Relaxed structures: Fm-3m ScN(100) on Ia-3 Lu2O3(100)

10 cells of ScN(100) on 1 of Lu2O3(100), with [021] along [001]; the film is strained by +1.7% and +1.7% in the plane and −0.5% along its normal. The learned potential PET-MAD placed the film on the substrate, for up to three pairs of terminations. DFT then relaxed up to 6 Å on each side of the interface, with the rest of the substrate held and the rest of the film rigid, and the same atoms of each slab alone.

The interface (64 Lu, 100 N, 96 O and 100 Sc atoms), relaxed in r2SCAN+rVV10:
360
Lattice="10.2395 0 0 0 10.2395 0 0 0 57.6" pbc="T T F"
O 8.641 6.395 7.175
Lu 4.771 7.437 8.38
Lu 9.754 7.615 8.382
Lu 7.916 5.096 8.631
Lu 2.535 0.127 8.717
O 1.357 8.552 9.112
O 6.37 6.756 9.331
O 3.85 1.578 9.351
O 9.248 3.618 9.389
O 3.634 6.191 9.439
O 4.071 9.027 9.475
O 8.786 9.011 9.465
O 6.956 0.855 9.603
O 6.459 3.995 9.819
O 1.242 1.13 9.912
O 9.104 6.34 9.947
Lu 5.287 0.431 10.605
Lu 7.758 2.461 10.565
Lu 5.215 5.334 10.793
Lu 2.547 7.615 10.779
Lu 7.63 7.798 10.819
Lu 10.178 9.929 10.784
Lu 2.668 2.428 10.876
Lu 10.121 4.731 10.931
O 4.031 3.875 11.837
O 1.131 6.339 11.785
O 6.14 9.032 11.832
O 9.194 1.216 11.869
O 1.57 9.105 12.093
O 3.576 1.097 12.168
O 6.373 1.624 12.239
O 1.256 3.55 12.163
O 8.688 4.011 12.213
O 6.685 6.244 12.152
O 3.877 6.683 12.255
O 8.98 8.693 12.304
Lu 7.64 0.053 13.034
Lu 2.584 5.116 13.045
Lu 4.822 2.536 13.385
Lu 9.899 2.548 13.393
Lu 0.331 7.689 13.377
Lu 5.445 7.681 13.376
Lu 7.667 5.125 13.732
Lu 2.564 10.225 13.712
O 1.23 1.562 14.518
O 6.349 3.558 14.518
O 9.01 6.682 14.518
O 3.89 8.678 14.518
O 8.678 1.11 14.638
O 3.558 4.01 14.638
O 1.562 6.229 14.638
O 6.682 9.13 14.638
O 4.01 1.23 14.97
O 9.13 3.89 14.97
O 6.229 6.349 14.97
O 1.11 9.01 14.97
Lu 0 0.339 15.968
Lu 2.56 2.56 15.968
Lu 7.68 2.56 15.968
Lu 5.12 4.78 15.968
Lu 0 5.459 15.968
Lu 2.56 7.68 15.968
Lu 7.68 7.68 15.968
Lu 5.12 9.9 15.968
O 6.229 1.23 16.966
O 1.11 3.89 16.966
O 4.01 6.349 16.966
O 9.13 9.01 16.966
O 1.562 1.11 17.298
O 6.682 4.01 17.298
O 8.678 6.229 17.298
O 3.558 9.13 17.298
O 9.01 1.562 17.419
O 3.89 3.558 17.419
O 1.23 6.682 17.419
O 6.349 8.678 17.419
Lu 7.68 0 18.189
Lu 2.56 5.12 18.189
Lu 0.339 2.56 18.528
Lu 5.459 2.56 18.528
Lu 4.78 7.68 18.528
Lu 9.9 7.68 18.528
Lu 2.56 0 18.868
Lu 7.68 5.12 18.868
O 3.89 1.562 19.638
O 9.01 3.558 19.638
O 6.349 6.682 19.638
O 1.23 8.678 19.638
O 6.682 1.11 19.758
O 1.562 4.01 19.758
O 3.558 6.229 19.758
O 8.678 9.13 19.758
O 1.11 1.23 20.09
O 6.229 3.89 20.09
O 9.13 6.349 20.09
O 4.01 9.01 20.09
Lu 5.12 0.339 21.088
Lu 2.56 2.56 21.088
Lu 7.68 2.56 21.088
Lu 0 4.78 21.088
Lu 5.12 5.459 21.088
Lu 2.56 7.68 21.088
Lu 7.68 7.68 21.088
Lu 0 9.9 21.088
O 9.13 1.23 22.086
O 4.01 3.89 22.086
O 1.11 6.349 22.086
O 6.229 9.01 22.086
O 3.558 1.11 22.418
O 8.678 4.01 22.418
O 6.682 6.229 22.418
O 1.562 9.13 22.418
O 6.349 1.562 22.538
O 1.23 3.558 22.538
O 3.89 6.682 22.538
O 9.01 8.678 22.538
Lu 7.676 0.019 23.303
Lu 2.531 5.118 23.366
Lu 4.803 2.565 23.607
Lu 5.417 7.725 23.618
Lu 9.904 2.576 23.668
Lu 0.336 7.658 23.701
Lu 7.703 5.165 23.97
Lu 2.596 10.161 23.962
O 6.365 3.634 24.645
O 1.24 1.457 24.651
O 8.639 1.168 24.851
O 3.61 3.953 24.868
O 3.891 8.626 24.862
O 6.642 9.164 24.883
O 1.524 6.249 24.957
O 8.971 6.71 24.952
O 4.115 1.169 25.12
O 6.209 6.42 25.128
O 9.085 3.958 25.235
O 1.127 8.976 25.176
Lu 5.079 4.979 26.041
Lu 10.211 0.228 26.118
Lu 2.619 2.361 26.066
Lu 7.619 2.66 26.14
Lu 7.508 7.818 26.194
Lu 10.217 5.477 26.304
Lu 5.013 9.863 26.328
Lu 2.525 7.788 26.447
O 1.286 3.852 26.521
O 8.95 9.053 27.039
O 6.205 1.288 27.206
O 3.782 6.16 27.191
O 1.513 0.996 27.405
O 6.46 4.095 27.353
O 8.97 1.599 27.561
O 3.398 9.408 27.618
O 6.285 8.742 27.702
O 1.179 6.955 27.89
O 3.348 3.204 28.039
Lu 2.241 5.1 28.124
Lu 7.643 0.019 28.154
Lu 0.41 2.593 28.164
Lu 5.268 2.794 28.429
O 10.194 4.625 28.419
Sc 2.618 10.169 29.312
N 4.356 1.088 30.133
Sc 1.089 7.348 30.09
N 1.082 2.231 30.284
N 2.279 5.165 30.338
N 3.31 8.233 30.313
Sc 5.333 9.114 30.264
N 7.393 0.025 30.37
Sc 3.118 3.066 30.432
N 5.33 4.007 30.373
Sc 0.013 4.307 30.448
Sc 7.298 5.126 30.445
Sc 4.287 6.222 30.407
N 0.068 9.207 30.363
N 8.326 3.084 30.53
N 9.284 6.252 30.538
N 6.293 7.139 30.47
Sc 8.373 8.14 30.508
Sc 9.467 1.018 30.557
Sc 6.458 2.003 30.706
Sc 3.187 8.285 32.49
N 5.287 9.249 32.538
Sc 4.188 0.972 32.56
N 9.437 1.041 32.618
Sc 1.224 2.053 32.605
N 3.213 3.059 32.556
Sc 5.256 4.122 32.617
N 0.159 4.184 32.645
N 7.293 5.127 32.621
Sc 2.185 5.221 32.565
N 4.249 6.153 32.554
Sc 9.402 6.214 32.645
N 1.208 7.229 32.586
Sc 6.28 7.178 32.619
N 8.338 8.229 32.631
Sc 0.264 9.241 32.563
N 2.236 0.044 32.696
N 6.324 2.034 32.675
Sc 8.404 3.143 32.678
Sc 7.335 10.188 32.674
Sc 2.221 0.023 34.839
N 7.339 0.02 34.831
N 4.267 1.045 34.819
Sc 9.399 1.043 34.846
N 1.19 2.092 34.829
Sc 3.235 3.101 34.829
Sc 0.186 4.135 34.843
N 5.266 4.109 34.82
N 2.221 5.154 34.821
Sc 7.323 5.153 34.84
Sc 4.238 6.188 34.825
Sc 1.205 7.218 34.83
N 6.288 7.191 34.84
N 3.251 8.211 34.836
Sc 8.376 8.213 34.849
N 0.168 9.239 34.843
Sc 5.256 9.225 34.83
Sc 6.294 2.06 34.851
N 8.361 3.099 34.855
N 9.37 6.191 34.859
N 2.213 0.028 37.056
Sc 7.333 0.028 37.056
Sc 4.261 1.052 37.056
N 9.381 1.052 37.056
Sc 1.189 2.076 37.056
N 6.309 2.076 37.056
N 3.237 3.1 37.056
Sc 8.357 3.1 37.056
N 0.165 4.124 37.056
Sc 5.285 4.124 37.056
Sc 2.213 5.148 37.056
N 7.333 5.148 37.056
N 4.261 6.172 37.056
Sc 9.381 6.172 37.056
N 1.189 7.196 37.056
Sc 6.309 7.196 37.056
Sc 3.237 8.22 37.056
N 8.357 8.22 37.056
Sc 0.165 9.243 37.056
N 5.285 9.243 37.056
Sc 2.213 0.028 39.297
N 7.333 0.028 39.297
N 4.261 1.052 39.297
Sc 9.381 1.052 39.297
N 1.189 2.076 39.297
Sc 6.309 2.076 39.297
Sc 3.237 3.1 39.297
N 8.357 3.1 39.297
Sc 0.165 4.124 39.297
N 5.285 4.124 39.297
N 2.213 5.148 39.297
Sc 7.333 5.148 39.297
Sc 4.261 6.172 39.297
N 9.381 6.172 39.297
Sc 1.189 7.196 39.297
N 6.309 7.196 39.297
N 3.237 8.22 39.297
Sc 8.357 8.22 39.297
N 0.165 9.243 39.297
Sc 5.285 9.243 39.297
N 2.213 0.028 41.538
Sc 7.333 0.028 41.538
Sc 4.261 1.052 41.538
N 9.381 1.052 41.538
Sc 1.189 2.076 41.538
N 6.309 2.076 41.538
N 3.237 3.1 41.538
Sc 8.357 3.1 41.538
N 0.165 4.124 41.538
Sc 5.285 4.124 41.538
Sc 2.213 5.148 41.538
N 7.333 5.148 41.538
N 4.261 6.172 41.538
Sc 9.381 6.172 41.538
N 1.189 7.196 41.538
Sc 6.309 7.196 41.538
Sc 3.237 8.22 41.538
N 8.357 8.22 41.538
Sc 0.165 9.243 41.538
N 5.285 9.243 41.538
Sc 2.213 0.028 43.778
N 7.333 0.028 43.778
N 4.261 1.052 43.778
Sc 9.381 1.052 43.778
N 1.189 2.076 43.778
Sc 6.309 2.076 43.778
Sc 3.237 3.1 43.778
N 8.357 3.1 43.778
Sc 0.165 4.124 43.778
N 5.285 4.124 43.778
N 2.213 5.148 43.778
Sc 7.333 5.148 43.778
Sc 4.261 6.172 43.778
N 9.381 6.172 43.778
Sc 1.189 7.196 43.778
N 6.309 7.196 43.778
N 3.237 8.22 43.778
Sc 8.357 8.22 43.778
N 0.165 9.243 43.778
Sc 5.285 9.243 43.778
N 2.213 0.028 46.019
Sc 7.333 0.028 46.019
Sc 4.261 1.052 46.019
N 9.381 1.052 46.019
Sc 1.189 2.076 46.019
N 6.309 2.076 46.019
N 3.237 3.1 46.019
Sc 8.357 3.1 46.019
N 0.165 4.124 46.019
Sc 5.285 4.124 46.019
Sc 2.213 5.148 46.019
N 7.333 5.148 46.019
N 4.261 6.172 46.019
Sc 9.381 6.172 46.019
N 1.189 7.196 46.019
Sc 6.309 7.196 46.019
Sc 3.237 8.22 46.019
N 8.357 8.22 46.019
Sc 0.165 9.243 46.019
N 5.285 9.243 46.019
Sc 2.215 0.029 48.226
N 7.332 0.029 48.242
N 4.261 1.053 48.242
Sc 9.383 1.052 48.226
N 1.189 2.076 48.242
Sc 6.311 2.076 48.226
Sc 3.239 3.1 48.226
N 8.356 3.1 48.242
Sc 0.167 4.124 48.226
N 5.285 4.124 48.242
N 2.213 5.148 48.242
Sc 7.335 5.148 48.226
Sc 4.263 6.172 48.226
N 9.38 6.172 48.242
Sc 1.191 7.196 48.226
N 6.309 7.196 48.242
N 3.237 8.22 48.242
Sc 8.359 8.22 48.226
N 0.165 9.244 48.242
Sc 5.287 9.244 48.226
N 2.213 0.029 50.407
Sc 7.333 0.03 50.377
Sc 4.261 1.054 50.377
N 9.381 1.053 50.407
Sc 1.189 2.078 50.377
N 6.309 2.077 50.407
N 3.237 3.101 50.407
Sc 8.357 3.102 50.377
N 0.166 4.125 50.407
Sc 5.285 4.126 50.377
Sc 2.213 5.15 50.377
N 7.333 5.149 50.407
N 4.261 6.173 50.407
Sc 9.381 6.174 50.377
N 1.189 7.197 50.407
Sc 6.309 7.198 50.377
Sc 3.237 8.222 50.377
N 8.357 8.22 50.407
Sc 0.166 9.245 50.377
N 5.285 9.244 50.407

The strained slab of Fm-3m ScN(100) alone (100 N and 100 Sc atoms), relaxed in r2SCAN+rVV10:
200
Lattice="10.2395 0 0 0 10.2395 0 0 0 33.6" pbc="T T F"
Sc 2.187 0.028 6.819
N 7.306 0.029 6.81
N 4.234 1.053 6.81
Sc 9.354 1.052 6.819
N 1.162 2.077 6.81
Sc 6.283 2.076 6.819
Sc 3.211 3.1 6.819
N 8.33 3.101 6.81
Sc 0.139 4.124 6.819
N 5.258 4.125 6.81
N 2.186 5.149 6.81
Sc 7.307 5.148 6.819
Sc 4.235 6.172 6.819
N 9.354 6.173 6.81
Sc 1.163 7.196 6.819
N 6.282 7.197 6.81
N 3.21 8.22 6.81
Sc 8.331 8.22 6.819
N 0.138 9.245 6.81
Sc 5.259 9.244 6.819
N 2.187 0.029 8.968
Sc 7.307 0.029 8.975
Sc 4.235 1.052 8.975
N 9.354 1.053 8.968
Sc 1.163 2.076 8.975
N 6.282 2.076 8.968
N 3.21 3.1 8.968
Sc 8.331 3.1 8.975
N 0.139 4.124 8.968
Sc 5.259 4.124 8.975
Sc 2.187 5.148 8.975
N 7.306 5.148 8.968
N 4.234 6.172 8.968
Sc 9.355 6.172 8.975
N 1.163 7.196 8.968
Sc 6.283 7.196 8.975
Sc 3.211 8.22 8.975
N 8.33 8.22 8.968
Sc 0.139 9.244 8.975
N 5.258 9.244 8.968
Sc 2.187 0.029 11.203
N 7.306 0.029 11.204
N 4.234 1.053 11.204
Sc 9.354 1.052 11.203
N 1.163 2.077 11.204
Sc 6.283 2.076 11.203
Sc 3.211 3.1 11.203
N 8.33 3.101 11.204
Sc 0.139 4.124 11.203
N 5.258 4.125 11.204
N 2.187 5.149 11.204
Sc 7.307 5.148 11.203
Sc 4.235 6.172 11.203
N 9.354 6.172 11.204
Sc 1.163 7.196 11.203
N 6.282 7.196 11.204
N 3.21 8.22 11.204
Sc 8.331 8.22 11.203
N 0.139 9.244 11.204
Sc 5.259 9.244 11.203
N 2.187 0.029 13.42
Sc 7.306 0.029 13.42
Sc 4.235 1.052 13.42
N 9.354 1.052 13.42
Sc 1.163 2.076 13.42
N 6.282 2.076 13.42
N 3.211 3.1 13.42
Sc 8.33 3.1 13.42
N 0.139 4.124 13.42
Sc 5.258 4.124 13.42
Sc 2.187 5.148 13.42
N 7.306 5.148 13.42
N 4.235 6.172 13.42
Sc 9.354 6.172 13.42
N 1.163 7.196 13.42
Sc 6.282 7.196 13.42
Sc 3.211 8.22 13.42
N 8.33 8.22 13.42
Sc 0.139 9.244 13.42
N 5.258 9.244 13.42
Sc 2.187 0.029 15.661
N 7.306 0.029 15.661
N 4.235 1.052 15.661
Sc 9.354 1.052 15.661
N 1.163 2.076 15.661
Sc 6.282 2.076 15.661
Sc 3.211 3.1 15.661
N 8.33 3.1 15.661
Sc 0.139 4.124 15.661
N 5.258 4.124 15.661
N 2.187 5.148 15.661
Sc 7.306 5.148 15.661
Sc 4.235 6.172 15.661
N 9.354 6.172 15.661
Sc 1.163 7.196 15.661
N 6.282 7.196 15.661
N 3.211 8.22 15.661
Sc 8.33 8.22 15.661
N 0.139 9.244 15.661
Sc 5.258 9.244 15.661
N 2.187 0.029 17.902
Sc 7.306 0.029 17.902
Sc 4.235 1.052 17.902
N 9.354 1.052 17.902
Sc 1.163 2.076 17.902
N 6.282 2.076 17.902
N 3.211 3.1 17.902
Sc 8.33 3.1 17.902
N 0.139 4.124 17.902
Sc 5.258 4.124 17.902
Sc 2.187 5.148 17.902
N 7.306 5.148 17.902
N 4.235 6.172 17.902
Sc 9.354 6.172 17.902
N 1.163 7.196 17.902
Sc 6.282 7.196 17.902
Sc 3.211 8.22 17.902
N 8.33 8.22 17.902
Sc 0.139 9.244 17.902
N 5.258 9.244 17.902
Sc 2.187 0.029 20.142
N 7.306 0.029 20.142
N 4.235 1.052 20.142
Sc 9.354 1.052 20.142
N 1.163 2.076 20.142
Sc 6.282 2.076 20.142
Sc 3.211 3.1 20.142
N 8.33 3.1 20.142
Sc 0.139 4.124 20.142
N 5.258 4.124 20.142
N 2.187 5.148 20.142
Sc 7.306 5.148 20.142
Sc 4.235 6.172 20.142
N 9.354 6.172 20.142
Sc 1.163 7.196 20.142
N 6.282 7.196 20.142
N 3.211 8.22 20.142
Sc 8.33 8.22 20.142
N 0.139 9.244 20.142
Sc 5.258 9.244 20.142
N 2.187 0.029 22.383
Sc 7.306 0.029 22.383
Sc 4.235 1.052 22.383
N 9.354 1.052 22.383
Sc 1.163 2.076 22.383
N 6.282 2.076 22.383
N 3.211 3.1 22.383
Sc 8.33 3.1 22.383
N 0.139 4.124 22.383
Sc 5.258 4.124 22.383
Sc 2.187 5.148 22.383
N 7.306 5.148 22.383
N 4.235 6.172 22.383
Sc 9.354 6.172 22.383
N 1.163 7.196 22.383
Sc 6.282 7.196 22.383
Sc 3.211 8.22 22.383
N 8.33 8.22 22.383
Sc 0.139 9.244 22.383
N 5.258 9.244 22.383
Sc 2.189 0.029 24.59
N 7.306 0.029 24.606
N 4.234 1.053 24.606
Sc 9.357 1.053 24.59
N 1.162 2.077 24.606
Sc 6.285 2.077 24.59
Sc 3.213 3.101 24.59
N 8.33 3.101 24.606
Sc 0.141 4.125 24.59
N 5.258 4.125 24.606
N 2.186 5.149 24.606
Sc 7.309 5.149 24.59
Sc 4.237 6.173 24.59
N 9.354 6.173 24.606
Sc 1.165 7.197 24.59
N 6.282 7.197 24.606
N 3.21 8.221 24.606
Sc 8.332 8.221 24.59
N 0.138 9.245 24.606
Sc 5.261 9.245 24.59
Sc 7.307 0.031 26.741
Sc 4.235 1.055 26.741
Sc 1.163 2.079 26.741
Sc 8.331 3.103 26.741
Sc 5.259 4.127 26.741
Sc 2.187 5.15 26.741
Sc 9.354 6.174 26.741
Sc 6.283 7.198 26.741
Sc 3.211 8.222 26.741
Sc 0.139 9.246 26.741
N 2.187 0.029 26.771
N 9.354 1.054 26.771
N 6.283 2.077 26.771
N 3.211 3.101 26.771
N 0.139 4.125 26.771
N 7.307 5.149 26.771
N 4.235 6.173 26.771
N 1.163 7.197 26.771
N 8.331 8.221 26.771
N 5.259 9.245 26.771

The interface (64 Lu, 100 N, 96 O and 100 Sc atoms), relaxed in r2SCAN+rVV10:
360
Lattice="10.2395 0 0 0 10.2395 0 0 0 57.6" pbc="T T F"
O 6.517 3.846 6.624
O 8.832 6.405 6.621
Lu 7.676 5.127 7.763
Lu 5.659 2.553 7.857
Lu 9.704 7.688 7.86
Lu 2.559 0.004 8.25
O 3.798 1.747 8.645
O 1.325 8.504 8.644
O 6.686 1.093 8.933
O 9.054 3.707 8.917
O 6.299 6.54 8.914
O 8.674 9.147 8.931
O 1.27 1.055 9.424
O 3.849 9.192 9.425
O 6.228 3.75 9.463
O 9.127 6.491 9.46
Lu 7.818 2.479 10.156
Lu 7.538 7.766 10.154
Lu 5.226 0.359 10.265
Lu 10.132 9.886 10.265
Lu 2.593 2.447 10.351
Lu 9.99 4.841 10.382
Lu 5.369 5.402 10.382
Lu 2.527 7.798 10.351
O 9.189 1.201 11.347
O 3.978 3.891 11.302
O 1.143 6.353 11.301
O 6.17 9.043 11.348
O 3.575 1.12 11.63
O 1.203 3.571 11.598
O 3.92 6.671 11.597
O 1.545 9.122 11.63
O 8.62 3.979 11.712
O 6.742 6.266 11.71
O 6.389 1.565 11.777
O 8.974 8.679 11.777
Lu 2.561 5.123 12.489
Lu 7.679 0.001 12.559
Lu 4.814 2.562 12.868
Lu 9.9 2.554 12.877
Lu 0.304 7.681 12.869
Lu 5.458 7.688 12.875
Lu 2.559 0 13.223
Lu 7.678 5.121 13.263
O 1.23 1.562 14.011
O 6.349 3.558 14.011
O 9.01 6.682 14.011
O 3.89 8.678 14.011
O 8.678 1.11 14.131
O 3.558 4.01 14.131
O 1.562 6.229 14.131
O 6.682 9.13 14.131
O 4.01 1.23 14.464
O 9.13 3.89 14.464
O 6.229 6.349 14.464
O 1.11 9.01 14.464
Lu 0 0.339 15.461
Lu 2.56 2.56 15.461
Lu 7.68 2.56 15.461
Lu 5.12 4.78 15.461
Lu 0 5.459 15.461
Lu 2.56 7.68 15.461
Lu 7.68 7.68 15.461
Lu 5.12 9.9 15.461
O 6.229 1.23 16.459
O 1.11 3.89 16.459
O 4.01 6.349 16.459
O 9.13 9.01 16.459
O 1.562 1.11 16.792
O 6.682 4.01 16.792
O 8.678 6.229 16.792
O 3.558 9.13 16.792
O 9.01 1.562 16.912
O 3.89 3.558 16.912
O 1.23 6.682 16.912
O 6.349 8.678 16.912
Lu 7.68 0 17.682
Lu 2.56 5.12 17.682
Lu 0.339 2.56 18.021
Lu 5.459 2.56 18.021
Lu 4.78 7.68 18.021
Lu 9.9 7.68 18.021
Lu 2.56 0 18.361
Lu 7.68 5.12 18.361
O 3.89 1.562 19.131
O 9.01 3.558 19.131
O 6.349 6.682 19.131
O 1.23 8.678 19.131
O 6.682 1.11 19.251
O 1.562 4.01 19.251
O 3.558 6.229 19.251
O 8.678 9.13 19.251
O 1.11 1.23 19.583
O 6.229 3.89 19.583
O 9.13 6.349 19.583
O 4.01 9.01 19.583
Lu 5.12 0.339 20.581
Lu 2.56 2.56 20.581
Lu 7.68 2.56 20.581
Lu 0 4.78 20.581
Lu 5.12 5.459 20.581
Lu 2.56 7.68 20.581
Lu 7.68 7.68 20.581
Lu 0 9.9 20.581
O 9.13 1.23 21.579
O 4.01 3.89 21.579
O 1.11 6.349 21.579
O 6.229 9.01 21.579
O 3.558 1.11 21.911
O 8.678 4.01 21.911
O 6.682 6.229 21.911
O 1.562 9.13 21.911
O 6.349 1.562 22.031
O 1.23 3.558 22.032
O 3.89 6.682 22.032
O 9.01 8.678 22.032
Lu 2.559 5.119 22.739
Lu 7.68 0.002 22.782
Lu 4.761 2.532 23.148
Lu 9.927 2.552 23.155
Lu 0.361 7.704 23.15
Lu 5.435 7.687 23.154
Lu 7.684 5.12 23.528
Lu 2.56 10.238 23.491
O 1.252 1.557 24.265
O 3.469 3.95 24.277
O 1.65 6.281 24.284
O 3.869 8.68 24.265
O 8.687 1.108 24.367
O 6.322 3.57 24.383
O 9.05 6.665 24.389
O 6.673 9.134 24.363
O 4.048 1.189 24.689
O 9.075 3.866 24.707
O 6.296 6.375 24.703
O 1.074 9.045 24.691
Lu 4.894 4.845 25.506
Lu 0.234 5.388 25.529
Lu 7.699 2.398 25.649
Lu 7.675 7.848 25.639
Lu 0.055 0.354 25.76
Lu 2.662 2.45 25.842
Lu 2.462 7.783 25.845
Lu 5.067 9.882 25.757
O 6.418 1.031 26.609
O 1.093 3.781 26.573
O 4.031 6.445 26.551
O 8.944 9.212 26.614
O 4.025 3.67 26.932
O 1.121 6.557 26.956
O 1.494 1.11 27.099
O 3.647 9.101 27.105
O 8.94 1.709 27.29
O 6.435 8.525 27.271
Lu 2.575 5.103 27.766
Lu 7.672 0.003 27.864
Lu 0.505 2.486 28.244
Lu 4.66 7.71 28.211
O 2.037 3.577 29.027
O 3.199 6.569 29.046
N 0.059 2.448 30.825
N 5.247 7.673 30.836
N 6.292 0.45 30.891
Sc 2.206 3.508 30.938
N 9.282 9.668 30.933
Sc 1.156 0.396 31.038
Sc 8.299 1.491 31.042
Sc 5.223 2.529 31.007
N 7.268 3.541 31.023
Sc 6.245 5.532 31.045
Sc 3.125 6.607 30.959
N 8.291 6.584 31.023
Sc 0.104 7.593 31.009
Sc 7.269 8.625 31.036
Sc 4.167 9.723 31.045
N 3.195 1.433 31.072
N 4.273 4.501 31.093
Sc 9.316 4.593 31.051
N 1.043 5.621 31.099
N 2.134 8.696 31.077
N 1.102 0.465 33.176
Sc 6.244 0.458 33.19
Sc 3.175 1.501 33.196
N 8.296 1.476 33.165
Sc 0.131 2.503 33.186
N 5.241 2.476 33.186
N 2.132 3.512 33.235
Sc 7.272 3.519 33.196
N 9.316 4.53 33.182
Sc 4.185 4.56 33.191
Sc 1.14 5.558 33.191
N 6.246 5.59 33.18
N 3.191 6.606 33.24
Sc 8.291 6.602 33.197
N 0.087 7.643 33.19
Sc 5.197 7.618 33.187
Sc 2.148 8.621 33.199
N 7.264 8.645 33.163
N 4.226 9.66 33.176
Sc 9.323 9.661 33.185
Sc 1.131 0.447 35.418
N 6.255 0.447 35.402
N 3.177 1.464 35.429
Sc 8.302 1.474 35.416
N 0.093 2.496 35.404
Sc 5.223 2.507 35.416
Sc 2.153 3.526 35.421
N 7.27 3.525 35.416
N 4.208 4.54 35.437
Sc 9.322 4.548 35.419
N 1.117 5.578 35.439
Sc 6.244 5.571 35.419
Sc 3.173 6.594 35.422
N 8.295 6.596 35.416
Sc 0.102 7.613 35.416
N 5.232 7.624 35.406
Sc 7.265 8.645 35.417
N 2.15 8.657 35.429
Sc 4.194 9.673 35.419
N 9.311 9.673 35.407
N 1.127 0.452 37.637
Sc 6.247 0.452 37.637
Sc 3.175 1.476 37.637
N 8.295 1.476 37.637
Sc 0.103 2.5 37.637
N 5.223 2.5 37.637
N 2.151 3.524 37.637
Sc 7.271 3.524 37.637
Sc 4.199 4.548 37.637
N 9.319 4.548 37.637
Sc 1.127 5.572 37.637
N 6.247 5.572 37.637
N 3.175 6.595 37.637
Sc 8.295 6.595 37.637
N 0.103 7.619 37.637
Sc 5.223 7.619 37.637
Sc 2.151 8.643 37.637
N 7.271 8.643 37.637
N 4.199 9.667 37.637
Sc 9.319 9.667 37.637
Sc 1.127 0.452 39.878
N 6.247 0.452 39.878
N 3.175 1.476 39.878
Sc 8.295 1.476 39.878
N 0.103 2.5 39.878
Sc 5.223 2.5 39.878
Sc 2.151 3.524 39.878
N 7.271 3.524 39.878
N 4.199 4.548 39.878
Sc 9.319 4.548 39.878
N 1.127 5.572 39.878
Sc 6.247 5.572 39.878
Sc 3.175 6.595 39.878
N 8.295 6.595 39.878
Sc 0.103 7.619 39.878
N 5.223 7.619 39.878
N 2.151 8.643 39.878
Sc 7.271 8.643 39.878
Sc 4.199 9.667 39.878
N 9.319 9.667 39.878
N 1.127 0.452 42.119
Sc 6.247 0.452 42.119
Sc 3.175 1.476 42.119
N 8.295 1.476 42.119
Sc 0.103 2.5 42.119
N 5.223 2.5 42.119
N 2.151 3.524 42.119
Sc 7.271 3.524 42.119
Sc 4.199 4.548 42.119
N 9.319 4.548 42.119
Sc 1.127 5.572 42.119
N 6.247 5.572 42.119
N 3.175 6.595 42.119
Sc 8.295 6.595 42.119
N 0.103 7.619 42.119
Sc 5.223 7.619 42.119
Sc 2.151 8.643 42.119
N 7.271 8.643 42.119
N 4.199 9.667 42.119
Sc 9.319 9.667 42.119
Sc 1.127 0.452 44.36
N 6.247 0.452 44.36
N 3.175 1.476 44.36
Sc 8.295 1.476 44.36
N 0.103 2.5 44.36
Sc 5.223 2.5 44.36
Sc 2.151 3.524 44.36
N 7.271 3.524 44.36
N 4.199 4.548 44.36
Sc 9.319 4.548 44.36
N 1.127 5.572 44.36
Sc 6.247 5.572 44.36
Sc 3.175 6.595 44.36
N 8.295 6.595 44.36
Sc 0.103 7.619 44.36
N 5.223 7.619 44.36
N 2.151 8.643 44.36
Sc 7.271 8.643 44.36
Sc 4.199 9.667 44.36
N 9.319 9.667 44.36
N 1.127 0.452 46.6
Sc 6.247 0.452 46.6
Sc 3.175 1.476 46.6
N 8.295 1.476 46.6
Sc 0.103 2.5 46.6
N 5.223 2.5 46.6
N 2.151 3.524 46.6
Sc 7.271 3.524 46.6
Sc 4.199 4.548 46.6
N 9.319 4.548 46.6
Sc 1.127 5.572 46.6
N 6.247 5.572 46.6
N 3.175 6.595 46.6
Sc 8.295 6.595 46.6
N 0.103 7.619 46.6
Sc 5.223 7.619 46.6
Sc 2.151 8.643 46.6
N 7.271 8.643 46.6
N 4.199 9.667 46.6
Sc 9.319 9.667 46.6
Sc 1.129 0.452 48.807
N 6.247 0.452 48.823
N 3.175 1.476 48.823
Sc 8.297 1.476 48.807
N 0.103 2.5 48.823
Sc 5.225 2.5 48.807
Sc 2.154 3.524 48.807
N 7.271 3.524 48.823
N 4.199 4.548 48.823
Sc 9.321 4.548 48.807
N 1.127 5.572 48.823
Sc 6.249 5.572 48.807
Sc 3.177 6.596 48.807
N 8.294 6.596 48.823
Sc 0.106 7.62 48.807
N 5.223 7.62 48.823
N 2.151 8.644 48.823
Sc 7.273 8.644 48.807
Sc 4.201 9.668 48.807
N 9.319 9.668 48.823
N 1.128 0.453 50.988
Sc 6.247 0.454 50.958
Sc 3.175 1.478 50.958
N 8.295 1.477 50.988
Sc 0.104 2.502 50.958
N 5.223 2.501 50.988
N 2.151 3.525 50.988
Sc 7.271 3.526 50.958
Sc 4.199 4.55 50.958
N 9.319 4.548 50.988
Sc 1.127 5.574 50.958
N 6.247 5.572 50.988
N 3.175 6.596 50.988
Sc 8.295 6.598 50.958
N 0.104 7.62 50.988
Sc 5.223 7.621 50.958
Sc 2.151 8.645 50.958
N 7.271 8.644 50.988
N 4.199 9.668 50.988
Sc 9.319 9.669 50.958
